Relaxed surfaces of Ba3HfTi2N6 (C2/m)

Miller indices refer to the conventional cell with roughly a = 17.1 Å, b = 5.7 Å, c = 8.2 Å, beta = 90.2°. A slab's termination, or an adsorbate's site, needn't be the most stable one. Unless it was free, the lattice is the bulk crystal's, which may come from another functional.

A (001) slab (6 Ba, 2 Hf, 12 N and 4 Ti atoms), relaxed in RPBE:
24
Lattice="5.7692 0 0 2.8846 8.6535 0 0 0 21.4333" pbc="T T F"
Ba 2.885 1.448 7.831
Ba 2.885 7.213 7.901
N 5.769 1.452 8.042
Ba 5.769 4.366 7.959
N 2.885 4.298 8.227
N 5.769 7.225 8.216
Hf 5.769 1.47 10.034
Ti 2.885 4.308 10.047
Ti 5.769 7.212 10.039
N 1.483 0.003 10.717
N 4.286 0.003 10.717
N 4.35 5.743 10.663
N 7.188 5.743 10.663
N 1.466 2.917 10.771
N 4.304 2.917 10.771
Ti 2.885 1.448 11.395
Ti 5.769 4.352 11.386
Hf 2.885 7.189 11.399
N 2.885 1.435 13.217
N 5.769 4.362 13.207
N 2.885 7.208 13.391
Ba 5.769 1.447 13.533
Ba 2.885 4.294 13.474
Ba 5.769 7.211 13.602

A (001) slab with C added as an adsorbate (6 Ba, 1 C, 2 Hf, 12 N and 4 Ti atoms, net moment 1.7 μB), relaxed in RPBE with the first 15 atoms held:
25
Lattice="5.7692 0 0 2.8846 8.6535 0 0 0 21.4333" pbc="T T F"
Ba 2.885 1.448 6.581
Ba 5.769 4.366 6.709
Ba 2.885 7.213 6.651
N 5.769 1.452 6.792
N 2.885 4.298 6.977
N 5.769 7.225 6.966
Hf 5.769 1.47 8.784
Ti 2.885 4.308 8.797
Ti 5.769 7.212 8.789
N 4.35 5.743 9.413
N 7.188 5.743 9.413
N 1.483 0.003 9.467
N 4.286 0.003 9.467
N 1.466 2.917 9.521
N 4.304 2.917 9.521
Ti 2.885 1.446 10.143
Ti 5.769 4.356 10.136
Hf 2.885 7.182 10.1
N 2.885 1.445 11.971
N 5.769 4.364 11.962
N 2.885 7.214 12.188
Ba 5.769 1.564 12.342
Ba 2.885 4.202 12.28
Ba 5.769 7.206 12.591
C 2.885 7.222 13.467
